Relaxed surfaces of RbAsB2O6 (Pna21)

Miller indices refer to the conventional cell with roughly a = 9.8 Å, b = 12.7 Å, c = 4.5 Å. A slab's termination, or an adsorbate's site, needn't be the most stable one. Unless it was free, the lattice is the bulk crystal's, which may come from another functional.

A (010) slab (4 As, 8 B, 24 O and 4 Rb atoms), relaxed in r2SCAN:
40
Lattice="4.5157 0 0 0 9.827 0 0 0 28.6022" pbc="T T F"
O 4.232 9.353 7.965
Rb 2.256 2 8.724
As 0.093 9.256 9.538
O 1.752 8.934 9.814
O 4.396 1.069 10.09
O 3.833 8.209 10.638
O 1.481 4.509 10.792
O 3.739 5.337 10.92
B 2.37 5.569 10.922
B 2.387 8.178 10.904
B 0.123 4.29 11.01
O 1.903 6.829 11.035
O 4.187 3.05 11.275
B 0.169 1.702 11.397
O 1.622 1.676 11.643
O 2.124 8.811 12.245
O 4.059 0.968 12.511
As 2.394 0.609 12.733
Rb 4.465 7.197 13.334
O 2.073 0.756 14.325
O 2.073 5.669 14.277
Rb 4.465 2.284 15.268
As 2.394 5.523 15.869
O 4.059 5.882 16.091
O 2.124 3.898 16.357
O 1.622 6.59 16.96
B 0.169 6.615 17.205
O 4.187 7.963 17.327
O 1.903 1.916 17.568
B 0.123 9.204 17.592
O 3.739 0.423 17.682
B 2.37 0.655 17.68
B 2.387 3.264 17.699
O 1.481 9.423 17.81
O 3.833 3.296 17.964
O 4.396 5.983 18.512
O 1.752 4.02 18.789
As 0.093 4.342 19.064
Rb 2.256 6.914 19.878
O 4.232 4.439 20.637

A (120) slab (8 As, 16 B, 48 O and 8 Rb atoms), relaxed in r2SCAN:
80
Lattice="4.5157 0 0 0 23.5071 0 0 0 26.3338" pbc="T T F"
Rb 4.436 5.091 7.966
O 2.104 6.8 8.23
O 2.105 21.963 8.176
O 2.134 3.465 8.337
B 1.898 20.729 8.413
Rb 2.093 16.863 8.533
O 2.207 0.742 8.647
O 1.71 19.526 8.644
O 4.077 8.393 9.038
O 1.617 9.474 9.141
B 2.533 22.973 9.21
As 2.475 2.267 9.377
As 2.419 7.907 9.384
B 0.281 9.482 9.436
O 3.968 22.749 9.409
O 4.13 2.36 9.812
O 4.312 16.48 9.935
O 4.191 10.499 10.123
O 1.886 22.673 10.507
O 1.696 2.261 10.904
As 0.223 22.798 10.93
O 2.289 7.553 10.984
B 0.151 11.421 11.016
B 0.251 2.16 11.112
O 1.503 11.502 11.229
As 0.123 16.275 11.526
O 4.459 0.793 11.697
O 3.764 12.2 11.692
B 2.392 12.421 11.73
O 1.793 15.927 11.667
Rb 2.257 19.848 11.869
O 4.429 21.566 11.96
O 4.299 3.077 12.121
O 1.923 13.583 12.234
O 3.862 14.998 12.33
O 4.352 17.748 12.355
B 2.408 14.888 12.529
Rb 0.079 7.875 12.71
B 0.242 4.142 12.81
O 1.609 4.316 12.969
O 3.867 5.042 13.364
B 2.499 5.216 13.524
Rb 2.337 1.483 13.624
B 0.15 17.977 13.805
O 2.094 15.117 13.979
O 1.604 17.867 14.004
O 4.181 19.282 14.1
O 2.041 6.281 14.213
O 2.171 11.299 14.374
Rb 4.515 13.017 14.465
O 2.201 8.565 14.637
B 0.135 20.444 14.604
O 1.506 20.665 14.642
O 4.051 16.938 14.667
As 2.381 16.59 14.808
O 3.761 21.363 15.105
B 2.509 7.198 15.222
O 0.031 1.805 15.349
B 2.409 21.444 15.318
O 3.954 7.097 15.43
As 2.48 10.067 15.404
O 4.144 10.192 15.827
O 1.933 22.366 16.211
O 2.054 16.385 16.399
O 1.872 6.997 16.522
As 0.161 1.451 16.95
O 1.71 10.116 16.925
B 2.539 23.383 16.898
As 0.217 7.091 16.956
B 0.275 9.892 17.124
O 3.875 23.391 17.193
O 1.819 0.964 17.296
O 4.465 8.615 17.687
O 3.968 13.339 17.689
Rb 4.351 16.002 17.801
B 4.156 12.136 17.92
O 4.392 5.893 17.997
O 4.362 2.558 18.104
O 4.363 10.902 18.158
Rb 2.178 4.267 18.368
